Relaxed structures from a DFT study of Sc in place of Al paired with Sc in place of Al at the 180° domain wall on (10-10) in wurtzite AlN

They can include metastable forms and reference structures, such as a clean host or a free molecule. Learned potentials proposed many of the starting structures, and made any amorphous part.

The defect with the wall at one place (Al106N108Sc2), relaxed in r2SCAN+rVV10:
216
Lattice="9.9454 0 0 0 9.3111 0 -0.0006 1.5534 24.2525" pbc="T T T"
N 2.713 2.242 0.944
N 7.684 2.242 0.949
N 2.713 5.345 0.948
N 2.713 8.45 0.946
Al 4.632 2.242 0.951
Al 9.603 2.242 0.956
Al 4.633 5.345 0.954
N 7.683 5.345 0.955
Al 9.601 5.345 0.966
Al 4.632 8.45 0.952
N 7.684 8.45 0.95
Al 9.603 8.451 0.958
N 0.244 0.691 1.817
Al 2.13 0.691 1.804
N 5.215 0.691 1.815
Al 7.101 0.691 1.806
N 0.244 3.792 1.82
Al 2.13 3.793 1.805
N 5.215 3.793 1.817
Al 7.101 3.792 1.809
N 0.244 6.899 1.819
Al 2.13 6.898 1.805
N 5.215 6.898 1.816
Al 7.101 6.898 1.808
N 2.723 0.69 3.6
Al 4.618 0.69 3.608
N 7.695 0.69 3.602
Al 9.59 0.69 3.607
N 2.723 3.792 3.602
Al 4.617 3.792 3.609
N 7.695 3.792 3.605
Al 9.59 3.791 3.611
N 2.723 6.896 3.601
Al 4.617 6.897 3.609
N 7.695 6.896 3.604
Al 9.59 6.897 3.609
N 0.236 2.24 4.493
Al 2.131 2.241 4.486
N 5.209 2.241 4.494
Al 7.104 2.24 4.489
N 0.236 5.344 4.49
Al 2.131 5.344 4.485
N 5.209 5.344 4.493
Al 7.104 5.344 4.488
N 0.237 8.449 4.487
Al 2.131 8.449 4.483
N 5.209 8.449 4.492
Al 7.104 8.449 4.485
N 2.731 2.24 6.279
Al 4.617 2.241 6.291
N 7.702 2.239 6.282
Al 9.589 2.238 6.288
N 2.731 5.342 6.277
Al 4.617 5.343 6.29
N 7.702 5.344 6.281
Al 9.589 5.344 6.285
N 2.733 8.448 6.274
Al 4.617 8.448 6.287
N 7.702 8.448 6.277
Al 9.589 8.448 6.279
N 0.232 0.683 7.136
Al 2.15 0.687 7.139
N 5.197 0.688 7.149
Al 7.116 0.686 7.143
N 0.228 3.792 7.139
Al 2.145 3.792 7.141
Al 7.118 3.792 7.145
N 0.233 6.899 7.131
Al 2.151 6.896 7.136
N 5.196 6.896 7.147
Al 7.115 6.897 7.141
N 5.199 3.792 7.151
Al 0.325 0.675 9.006
N 2.244 0.683 9.017
Al 5.294 0.685 9.025
N 7.211 0.683 9.018
Al 0.318 3.79 9.012
N 2.239 3.791 9.019
Al 5.296 3.791 9.028
N 7.215 3.791 9.023
Al 0.325 6.903 9
N 2.245 6.897 9.014
Al 5.294 6.897 9.023
N 7.21 6.898 9.015
N 9.682 2.222 9.849
N 9.683 5.36 9.848
Al 2.824 2.238 9.876
N 4.709 2.238 9.89
Al 7.798 2.233 9.874
Al 2.824 5.344 9.875
N 4.709 5.345 9.889
Al 7.797 5.35 9.872
Al 2.826 8.445 9.881
N 4.712 8.446 9.895
Al 7.795 8.444 9.879
N 9.683 8.441 9.88
Al 0.336 2.221 11.631
Al 0.338 5.36 11.628
N 2.236 2.24 11.677
Al 5.311 2.23 11.681
N 7.197 2.223 11.67
N 2.237 5.343 11.677
Al 5.31 5.355 11.679
N 7.195 5.362 11.666
Al 0.34 8.434 11.67
N 2.232 8.443 11.68
Al 5.311 8.445 11.687
N 7.206 8.443 11.677
N 9.638 3.795 12.384
Al 7.765 3.795 12.528
N 9.698 9.984 12.547
Al 2.855 3.791 12.561
N 4.751 3.793 12.567
Al 2.818 6.894 12.581
N 4.715 6.897 12.584
Al 7.792 6.896 12.578
N 9.698 6.886 12.581
Al 2.819 9.997 12.573
N 4.714 9.996 12.577
Al 7.795 9.992 12.57
Sc 0.284 3.82 14.328
Al 0.343 9.962 14.338
N 2.36 3.793 14.373
Al 5.323 3.806 14.37
N 7.247 3.813 14.362
Al 0.337 6.924 14.387
N 2.237 6.895 14.379
Al 5.31 6.908 14.375
N 7.199 6.912 14.368
N 2.246 10.004 14.374
Al 5.31 9.984 14.367
N 7.189 9.976 14.356
N 9.598 2.124 15.195
Al 2.891 2.235 15.27
N 4.789 2.237 15.274
Al 7.74 2.216 15.257
Al 2.855 5.355 15.285
N 4.749 5.357 15.284
Al 7.769 5.383 15.3
Al 2.82 8.45 15.281
N 4.713 8.449 15.281
Al 7.8 8.451 15.276
N 9.7 8.456 15.284
N 9.646 5.476 15.369
Sc 0.284 2.228 17.107
N 2.361 2.243 17.071
Al 5.323 2.244 17.088
N 7.247 2.246 17.092
Al 0.337 5.403 17.121
N 2.244 5.351 17.077
Al 5.309 5.361 17.085
N 7.188 5.365 17.087
Al 0.333 8.427 17.091
Al 5.311 8.443 17.072
N 7.2 8.44 17.066
N 2.237 8.454 17.077
Al 2.856 3.807 17.981
N 4.75 3.804 17.984
Al 7.77 3.832 18.001
Al 2.823 6.905 17.983
N 4.715 6.905 17.983
Al 7.802 6.905 17.985
N 9.695 6.918 18.019
Al 2.859 9.992 17.983
N 4.754 9.993 17.984
Al 7.768 9.97 18.002
N 9.644 3.931 18.064
N 9.64 9.867 18.079
Al 0.334 3.827 19.813
N 2.237 3.801 19.769
Al 5.309 3.8 19.785
N 7.199 3.8 19.794
Al 0.333 6.908 19.802
N 2.233 6.902 19.776
Al 5.308 6.903 19.776
N 7.207 6.904 19.777
Al 0.335 9.974 19.82
N 2.239 10.001 19.771
Al 5.308 10.001 19.787
N 7.197 10.001 19.794
Al 2.823 2.246 20.661
N 4.716 2.245 20.669
Al 7.8 2.245 20.667
N 9.698 2.247 20.672
Al 2.827 5.352 20.666
N 4.719 5.353 20.671
Al 7.8 5.354 20.675
N 9.693 5.365 20.708
Al 2.828 8.45 20.669
N 4.719 8.45 20.674
Al 7.8 8.45 20.678
N 9.692 8.441 20.718
Al 0.34 2.246 22.474
N 2.226 2.245 22.455
Al 5.313 2.245 22.466
N 7.201 2.245 22.46
N 2.229 5.349 22.46
Al 0.342 5.354 22.49
Al 5.312 5.35 22.469
N 7.198 5.351 22.465
Al 0.343 8.448 22.496
N 2.229 8.452 22.462
Al 5.312 8.451 22.471
N 7.197 8.45 22.468
Al 2.813 3.796 23.321
N 4.731 3.796 23.326
Al 7.783 3.797 23.325
N 9.703 3.796 23.334
Al 2.814 6.9 23.326
N 4.73 6.9 23.331
Al 7.784 6.9 23.332
Al 2.813 10.006 23.322
N 4.731 10.005 23.328
Al 7.783 10.004 23.326
N 9.703 10.007 23.337
N 9.704 6.9 23.352

The defect with the wall at one place (Al106N108Sc2), relaxed in r2SCAN+rVV10:
216
Lattice="9.9454 0 0 0 9.3111 0 -0.0006 1.5534 24.2525" pbc="T T T"
N 2.731 2.241 0.923
Al 4.647 2.24 0.931
N 7.695 2.24 0.922
Al 9.615 2.246 0.908
N 2.73 5.337 0.926
Al 4.646 5.34 0.934
N 7.696 5.338 0.925
Al 9.616 5.33 0.914
N 2.725 8.445 0.931
Al 4.644 8.446 0.936
N 7.701 8.445 0.927
Al 9.622 8.445 0.921
N 0.258 0.704 1.756
Al 2.144 0.693 1.78
N 5.232 0.688 1.797
Al 7.116 0.688 1.783
N 0.257 3.784 1.788
Al 2.146 3.788 1.788
N 5.229 3.789 1.803
Al 7.115 3.788 1.79
N 0.258 6.877 1.757
Al 2.143 6.888 1.782
N 5.231 6.892 1.798
Al 7.117 6.892 1.784
Al 9.602 0.703 3.536
Al 9.604 6.876 3.539
N 2.745 0.705 3.574
Al 4.63 0.698 3.587
N 7.704 0.686 3.586
N 2.734 3.786 3.585
Al 4.629 3.788 3.596
N 7.708 3.786 3.588
Al 9.601 3.777 3.578
N 2.743 6.877 3.578
Al 4.629 6.884 3.589
N 7.705 6.894 3.585
N 0.302 8.449 4.293
Al 2.175 8.449 4.436
N 0.243 2.229 4.489
Al 2.148 2.239 4.486
N 5.225 2.24 4.492
Al 7.122 2.237 4.489
N 0.242 5.328 4.455
Al 2.145 5.336 4.479
N 5.227 5.339 4.485
Al 7.122 5.34 4.481
N 5.189 8.447 4.476
Al 7.085 8.446 4.47
Al 9.597 5.305 6.247
Sc 9.656 8.473 6.236
N 7.704 2.239 6.288
N 2.741 2.255 6.276
Al 4.63 2.251 6.283
Al 9.603 2.267 6.295
N 2.751 5.32 6.265
Al 4.631 5.327 6.275
N 7.695 5.347 6.282
N 7.58 8.447 6.281
N 2.694 8.467 6.271
Al 4.617 8.46 6.278
N 0.341 6.778 7.104
Al 2.171 0.726 7.208
N 5.191 0.7 7.193
Al 7.085 0.698 7.193
N 0.24 3.799 7.193
Al 2.14 3.794 7.184
N 5.228 3.792 7.19
Al 7.12 3.793 7.188
Al 2.2 6.87 7.165
N 5.151 6.891 7.182
Al 7.049 6.889 7.179
N 0.295 0.819 7.277
N 2.752 0.709 8.996
Al 4.631 0.704 8.993
N 7.696 0.695 8.986
Al 9.603 0.746 9.03
N 2.74 3.784 8.974
Al 4.63 3.786 8.98
N 7.704 3.798 8.985
Al 9.607 3.77 8.999
N 2.693 6.9 9
Al 4.617 6.898 8.996
N 7.579 6.897 8.979
Sc 9.655 6.883 9.015
Al 2.138 2.248 9.893
N 5.225 2.248 9.891
Al 7.118 2.248 9.891
N 0.245 2.261 9.927
Al 2.172 5.313 9.911
N 5.186 5.337 9.893
Al 7.081 5.336 9.891
Al 2.17 8.486 9.909
N 5.19 8.459 9.892
Al 7.084 8.461 9.889
N 0.301 5.21 9.988
N 0.296 8.585 9.972
N 2.733 2.247 11.685
Al 4.632 2.246 11.684
N 7.707 2.246 11.684
Al 9.607 2.252 11.71
N 2.743 5.344 11.703
Al 4.632 5.345 11.695
N 7.702 5.344 11.679
Al 9.605 5.317 11.728
N 2.741 8.455 11.702
Al 4.631 8.454 11.694
N 7.703 8.455 11.677
Al 9.606 8.482 11.721
N 0.248 3.784 12.626
Al 2.14 3.793 12.586
N 5.221 3.793 12.582
Al 7.113 3.793 12.577
N 0.242 6.901 12.58
Al 2.141 6.9 12.575
N 5.224 6.9 12.577
Al 7.117 6.9 12.569
N 0.247 10.02 12.616
Al 2.14 10.009 12.583
N 5.221 10.007 12.579
Al 7.113 10.007 12.574
N 2.742 3.794 14.376
Al 4.628 3.795 14.379
N 7.71 3.795 14.371
Al 9.597 3.791 14.404
N 2.739 6.899 14.368
Al 4.627 6.899 14.374
N 7.713 6.899 14.363
Al 9.6 6.9 14.382
N 2.742 10.006 14.373
Al 4.628 10.004 14.377
N 7.711 10.004 14.368
Al 9.598 10.009 14.398
Al 2.156 2.243 15.241
N 5.209 2.243 15.239
Al 7.126 2.243 15.234
Al 2.156 5.348 15.235
N 5.209 5.349 15.236
Al 7.127 5.349 15.23
N 0.236 5.351 15.245
N 0.237 8.45 15.243
Al 2.157 8.452 15.233
N 5.209 8.451 15.235
Al 7.127 8.45 15.229
N 0.236 2.243 15.26
Al 0.339 2.242 17.127
N 2.257 2.242 17.116
Al 5.308 2.242 17.115
N 7.227 2.242 17.109
Al 0.337 5.348 17.118
N 2.256 5.346 17.111
Al 5.308 5.347 17.112
N 7.227 5.347 17.106
Al 0.337 8.45 17.116
N 2.256 8.45 17.109
Al 5.308 8.45 17.111
N 7.227 8.45 17.105
Al 2.84 3.795 17.969
N 4.725 3.795 17.977
Al 7.81 3.794 17.965
N 9.696 3.796 17.98
Al 2.839 6.898 17.967
N 4.725 6.899 17.976
Al 7.81 6.898 17.965
N 9.696 6.899 17.978
Al 2.839 10 17.97
N 4.725 10 17.977
Al 7.81 10.001 17.966
N 9.696 9.999 17.981
Al 0.35 3.794 19.77
N 2.245 3.793 19.764
Al 5.323 3.793 19.77
N 7.217 3.793 19.762
Al 0.35 6.898 19.768
N 2.245 6.898 19.763
Al 5.322 6.898 19.769
N 7.217 6.898 19.761
Al 0.35 9.999 19.771
N 2.245 10 19.765
Al 5.323 10 19.77
N 7.217 10 19.762
Al 2.836 2.241 20.648
Al 7.809 2.241 20.646
Al 2.836 5.346 20.646
Al 7.809 5.346 20.644
N 9.703 5.346 20.648
Al 2.836 8.448 20.65
Al 7.809 8.448 20.647
N 4.731 2.241 20.654
N 9.704 2.241 20.651
N 4.731 5.346 20.652
N 4.731 8.449 20.655
N 9.704 8.448 20.653
Al 0.351 2.241 22.446
N 2.238 2.241 22.442
N 7.208 2.239 22.438
Al 0.351 5.345 22.44
N 2.238 5.345 22.438
Al 5.323 5.345 22.448
N 7.207 5.345 22.435
Al 0.35 8.446 22.449
N 2.237 8.447 22.443
N 7.209 8.448 22.439
Al 5.323 2.24 22.45
Al 5.323 8.448 22.452
Al 2.824 3.794 23.302
N 4.744 3.793 23.308
Al 7.789 3.793 23.297
N 9.707 3.796 23.292
Al 2.824 6.894 23.304
N 4.743 6.895 23.31
Al 7.79 6.895 23.299
N 9.708 6.891 23.297
Al 2.821 9.999 23.306
N 4.74 10 23.312
Al 7.794 10 23.302
N 9.712 10 23.3

The defect with the wall at one place (Al106N108Sc2), relaxed in r2SCAN+rVV10:
216
Lattice="9.9454 0 0 0 9.3111 0 -0.0006 1.5534 24.2525" pbc="T T T"
N 2.714 2.24 0.939
Al 4.633 2.241 0.945
N 7.686 2.241 0.942
Al 9.604 2.24 0.947
N 2.714 5.345 0.938
Al 4.633 5.345 0.944
N 7.686 5.345 0.941
Al 9.605 5.345 0.945
N 2.714 8.449 0.938
Al 4.633 8.449 0.943
N 7.686 8.45 0.94
Al 9.605 8.45 0.944
N 0.245 0.689 1.807
Al 2.131 0.689 1.797
N 5.217 0.689 1.809
Al 7.103 0.689 1.799
N 0.245 3.793 1.805
Al 2.131 3.793 1.796
N 5.217 3.793 1.808
Al 7.103 3.792 1.798
N 0.245 6.897 1.801
Al 2.131 6.897 1.794
N 5.217 6.897 1.806
Al 7.102 6.897 1.796
N 2.724 0.688 3.594
Al 4.62 0.689 3.601
N 7.697 0.688 3.596
Al 9.592 0.688 3.599
N 2.724 3.792 3.593
Al 4.619 3.792 3.6
N 7.697 3.792 3.595
Al 9.592 3.792 3.596
N 2.725 6.896 3.59
Al 4.619 6.896 3.598
N 7.696 6.896 3.591
Al 9.591 6.896 3.589
N 0.236 2.24 4.479
Al 2.131 2.24 4.476
N 5.213 2.24 4.485
Al 7.108 2.24 4.481
N 0.238 5.348 4.47
Al 2.133 5.346 4.474
N 5.211 5.345 4.483
Al 7.105 5.345 4.475
N 0.238 8.443 4.474
Al 2.133 8.446 4.476
N 5.211 8.447 4.485
Al 7.105 8.446 4.478
N 2.735 2.239 6.267
Al 4.618 2.24 6.279
N 7.704 2.24 6.279
Al 9.593 2.24 6.278
N 2.736 5.348 6.266
Al 4.619 5.347 6.278
N 7.702 5.345 6.268
Al 9.59 5.349 6.26
N 2.735 8.442 6.268
Al 4.619 8.444 6.281
N 7.703 8.444 6.271
Al 9.59 8.438 6.266
N 0.243 0.674 7.101
Al 2.156 0.685 7.126
N 5.194 0.686 7.14
Al 7.114 0.683 7.136
N 0.245 3.806 7.1
Al 2.159 3.795 7.125
N 5.192 3.794 7.139
Al 7.112 3.797 7.134
N 0.229 6.89 7.132
Al 2.149 6.893 7.135
N 5.2 6.895 7.146
Al 7.119 6.894 7.14
Al 0.313 0.668 8.965
N 2.241 0.689 9.011
Al 5.291 0.678 9.018
N 7.198 0.67 9.013
Al 0.317 3.81 8.962
N 2.242 3.791 9.01
Al 5.29 3.804 9.016
N 7.195 3.812 9.009
Al 0.32 6.882 9.006
N 2.238 6.891 9.016
Al 5.294 6.893 9.024
N 7.213 6.891 9.016
N 9.622 2.244 9.687
Al 7.763 2.243 9.833
Al 2.854 2.24 9.864
N 4.738 2.242 9.881
Al 2.817 5.342 9.886
N 4.704 5.347 9.898
Al 7.792 5.345 9.887
N 9.686 5.334 9.896
Al 2.818 8.445 9.877
N 4.702 8.443 9.891
Al 7.795 8.44 9.879
N 9.685 8.432 9.86
Sc 0.283 2.269 11.634
N 2.355 2.241 11.684
Al 5.321 2.254 11.685
N 7.242 2.262 11.674
N 2.233 5.343 11.69
Al 0.336 5.372 11.703
Al 5.308 5.356 11.691
N 7.196 5.36 11.681
Al 0.342 8.411 11.653
Al 5.308 8.432 11.683
N 7.186 8.425 11.67
N 2.242 8.452 11.684
N 9.597 9.888 12.503
Al 2.85 3.803 12.595
N 4.745 3.805 12.596
Al 7.765 3.83 12.611
Al 2.815 6.898 12.59
N 4.709 6.897 12.593
Al 7.795 6.9 12.587
N 9.696 6.905 12.596
Al 2.885 9.994 12.58
N 4.784 9.996 12.585
Al 7.736 9.977 12.566
N 9.643 3.922 12.679
N 2.241 3.799 14.389
Al 5.306 3.809 14.396
N 7.185 3.813 14.399
Al 0.335 3.85 14.432
Al 0.331 6.875 14.403
N 2.234 6.902 14.388
Al 5.308 6.891 14.384
N 7.197 6.889 14.378
Sc 0.282 9.988 14.416
N 2.358 10.002 14.383
Al 5.321 10.003 14.399
N 7.245 10.005 14.402
Al 2.853 2.255 15.293
N 4.747 2.252 15.295
Al 7.768 2.28 15.313
Al 2.819 5.353 15.295
N 4.712 5.353 15.294
Al 7.798 5.353 15.297
N 9.692 5.366 15.329
Al 2.856 8.44 15.295
N 4.751 8.442 15.296
Al 7.766 8.419 15.314
N 9.642 2.379 15.375
N 9.637 8.316 15.39
N 2.235 2.249 17.081
Al 5.307 2.248 17.095
N 7.196 2.248 17.105
Al 0.333 2.275 17.122
Al 0.331 5.356 17.111
N 2.231 5.35 17.087
Al 5.307 5.351 17.085
N 7.205 5.352 17.088
Al 0.334 8.423 17.13
N 2.236 8.449 17.083
Al 5.307 8.449 17.097
N 7.195 8.449 17.106
Al 2.822 3.8 17.983
N 4.717 3.801 17.982
Al 7.795 3.802 17.99
N 9.691 3.813 18.018
Al 2.823 6.898 17.986
N 4.717 6.898 17.985
Al 7.795 6.898 17.994
N 9.69 6.889 18.028
Al 2.818 10.005 17.978
N 4.714 10.005 17.98
Al 7.795 10.005 17.983
N 9.696 10.006 17.984
Al 0.336 3.803 19.796
N 2.234 3.798 19.775
Al 5.306 3.798 19.775
N 7.203 3.799 19.779
Al 0.337 6.896 19.801
N 2.235 6.9 19.778
Al 5.306 6.899 19.777
N 7.202 6.899 19.781
Al 0.334 10.005 19.78
N 2.232 10.004 19.77
Al 5.307 10.004 19.772
N 7.206 10.004 19.774
Al 2.826 2.244 20.659
N 4.72 2.244 20.663
Al 7.797 2.246 20.662
N 9.692 2.244 20.671
Al 2.828 5.348 20.664
N 4.72 5.348 20.668
Al 7.797 5.348 20.668
N 9.691 5.348 20.688
Al 2.826 8.454 20.66
N 4.72 8.453 20.665
Al 7.797 8.452 20.663
N 9.692 8.455 20.674
Al 0.34 2.244 22.465
N 2.227 2.244 22.451
Al 5.312 2.244 22.46
N 7.199 2.244 22.453
Al 0.341 5.347 22.475
N 2.227 5.347 22.455
Al 5.312 5.348 22.464
N 7.198 5.347 22.458
Al 0.34 8.453 22.467
N 2.227 8.452 22.452
Al 5.312 8.452 22.461
N 7.198 8.452 22.454
Al 2.812 3.795 23.317
N 4.73 3.795 23.321
Al 7.783 3.795 23.319
N 9.703 3.794 23.326
Al 2.812 6.9 23.316
N 4.73 6.9 23.32
Al 7.783 6.9 23.318
N 9.702 6.902 23.325
Al 2.812 10.004 23.315
N 4.73 10.004 23.32
Al 7.783 10.004 23.317
N 9.702 10.004 23.323

The defect with the wall at one place (Al106N108Sc2), relaxed in r2SCAN+rVV10:
216
Lattice="9.9454 0 0 0 9.3111 0 -0.0006 1.5534 24.2525" pbc="T T T"
N 2.715 2.24 0.939
Al 4.633 2.241 0.944
N 7.686 2.24 0.942
Al 9.605 2.24 0.945
N 2.715 5.344 0.938
Al 4.633 5.345 0.943
N 7.686 5.345 0.94
Al 9.605 5.345 0.943
N 2.715 8.449 0.937
Al 4.634 8.449 0.943
N 7.686 8.449 0.939
Al 9.605 8.45 0.942
N 0.246 0.689 1.805
Al 2.133 0.689 1.798
N 5.218 0.689 1.808
Al 7.104 0.689 1.8
N 0.246 3.793 1.803
Al 2.133 3.793 1.796
N 5.218 3.793 1.807
Al 7.104 3.793 1.799
N 0.247 6.897 1.799
Al 2.133 6.897 1.794
N 5.218 6.897 1.806
Al 7.104 6.897 1.796
N 2.727 0.688 3.593
Al 4.621 0.688 3.6
N 7.699 0.687 3.595
Al 9.594 0.687 3.595
N 2.727 3.791 3.592
Al 4.621 3.792 3.599
N 7.699 3.792 3.594
Al 9.594 3.792 3.593
N 2.728 6.896 3.589
Al 4.621 6.896 3.598
N 7.698 6.896 3.59
Al 9.592 6.896 3.585
N 0.242 2.24 4.474
Al 2.139 2.24 4.48
N 5.215 2.24 4.486
Al 7.112 2.24 4.484
N 0.242 5.348 4.467
Al 2.14 5.345 4.478
N 5.213 5.344 4.484
Al 7.109 5.345 4.48
N 0.242 8.441 4.47
Al 2.14 8.445 4.48
N 5.213 8.447 4.486
Al 7.11 8.446 4.482
N 2.729 2.239 6.273
Al 4.627 2.239 6.278
N 7.705 2.239 6.277
Al 9.604 2.238 6.264
N 2.733 5.346 6.268
Al 4.628 5.344 6.276
N 7.699 5.346 6.27
Al 9.596 5.352 6.25
N 2.732 8.441 6.271
Al 4.628 8.445 6.278
N 7.7 8.442 6.273
Al 9.598 8.433 6.256
N 0.245 0.668 7.123
N 0.247 3.81 7.121
Al 2.139 0.682 7.152
N 5.22 0.688 7.168
Al 7.112 0.685 7.16
Al 2.14 3.796 7.153
N 5.217 3.792 7.168
Al 7.109 3.794 7.157
N 0.241 6.888 7.158
Al 2.137 6.892 7.16
N 5.216 6.894 7.17
Al 7.109 6.893 7.165
N 2.752 0.68 8.942
Al 9.601 0.66 8.908
N 2.749 3.801 8.945
Al 9.599 3.813 8.901
Al 4.633 0.687 8.965
N 7.711 0.679 8.957
Al 4.632 3.795 8.967
N 7.71 3.8 8.951
N 2.735 6.887 8.954
Al 4.619 6.891 8.964
N 7.709 6.892 8.959
Al 9.597 6.884 8.956
N 0.274 2.24 9.631
Al 2.173 2.239 9.789
N 5.224 2.241 9.836
Al 7.137 2.243 9.816
N 0.231 5.333 9.836
Al 2.154 5.338 9.83
N 5.2 5.345 9.836
Al 7.12 5.346 9.835
N 0.25 8.434 9.8
Al 2.167 8.446 9.816
N 5.194 8.443 9.829
Al 7.114 8.44 9.829
N 2.291 2.243 11.671
Sc 0.162 2.27 11.65
Al 5.316 2.255 11.712
N 7.285 2.264 11.708
N 2.246 5.348 11.711
Al 0.327 5.376 11.728
Al 5.286 5.355 11.716
N 7.196 5.363 11.712
Al 0.332 8.405 11.676
Al 5.281 8.434 11.709
N 7.179 8.423 11.705
N 2.257 8.451 11.7
N 9.582 9.86 12.518
Al 2.826 3.791 12.575
N 4.722 3.797 12.594
Al 7.764 3.848 12.626
Al 2.817 6.9 12.586
N 4.698 6.896 12.598
Al 7.796 6.9 12.585
N 9.686 6.904 12.597
Al 2.862 10.009 12.557
N 4.76 10.007 12.583
Al 7.735 9.961 12.579
N 9.63 3.946 12.697
N 2.236 3.799 14.384
Al 5.293 3.809 14.401
N 7.171 3.816 14.407
Al 0.333 3.855 14.441
Al 0.325 6.877 14.408
N 2.226 6.904 14.386
Al 5.306 6.892 14.389
N 7.193 6.89 14.382
Sc 0.284 9.989 14.422
N 2.356 10.005 14.376
Al 5.306 10.005 14.402
N 7.228 10.006 14.409
Al 2.844 2.257 15.29
N 4.738 2.254 15.298
Al 7.757 2.281 15.314
Al 2.811 5.354 15.29
N 4.704 5.355 15.294
Al 7.791 5.356 15.301
N 9.685 5.369 15.335
Al 2.848 8.442 15.289
N 4.743 8.442 15.295
Al 7.758 8.421 15.316
N 9.632 2.38 15.374
N 9.631 8.319 15.392
N 2.227 2.25 17.08
Al 5.301 2.249 17.097
N 7.19 2.249 17.108
Al 0.325 2.276 17.122
Al 0.327 5.358 17.114
N 2.225 5.351 17.086
Al 5.301 5.352 17.086
N 7.198 5.353 17.092
Al 0.329 8.424 17.131
N 2.231 8.451 17.081
Al 5.301 8.451 17.097
N 7.189 8.45 17.108
Al 2.816 3.801 17.981
N 4.711 3.802 17.983
Al 7.79 3.803 17.991
N 9.685 3.815 18.02
Al 2.817 6.899 17.984
N 4.711 6.899 17.985
Al 7.79 6.9 17.995
N 9.685 6.891 18.03
Al 2.813 10.006 17.976
N 4.708 10.006 17.98
Al 7.789 10.006 17.984
N 9.69 10.007 17.984
Al 0.332 3.804 19.796
N 2.23 3.798 19.775
Al 5.302 3.799 19.775
N 7.199 3.8 19.78
Al 0.333 6.897 19.802
N 2.231 6.901 19.777
Al 5.302 6.9 19.777
N 7.198 6.9 19.783
Al 0.33 10.006 19.78
N 2.228 10.005 19.77
Al 5.303 10.005 19.772
N 7.202 10.005 19.776
Al 2.823 2.245 20.659
N 4.716 2.245 20.663
Al 7.794 2.246 20.662
N 9.689 2.245 20.672
Al 2.824 5.349 20.663
N 4.716 5.349 20.668
Al 7.794 5.349 20.669
N 9.688 5.349 20.688
Al 2.823 8.454 20.66
N 4.716 8.454 20.665
Al 7.794 8.453 20.663
N 9.689 8.456 20.674
Al 0.338 2.244 22.465
N 2.225 2.244 22.451
Al 5.31 2.245 22.46
N 7.196 2.245 22.453
Al 0.339 5.348 22.474
N 2.225 5.348 22.455
Al 5.31 5.348 22.463
N 7.196 5.348 22.459
Al 0.338 8.454 22.466
N 2.225 8.453 22.452
Al 5.31 8.453 22.46
N 7.196 8.452 22.454
Al 2.811 3.795 23.316
N 4.729 3.795 23.321
Al 7.782 3.795 23.319
N 9.701 3.794 23.325
Al 2.811 6.901 23.316
N 4.729 6.901 23.32
Al 7.781 6.9 23.318
N 9.701 6.902 23.323
Al 2.811 10.004 23.315
N 4.729 10.004 23.32
Al 7.781 10.004 23.316
N 9.7 10.005 23.322
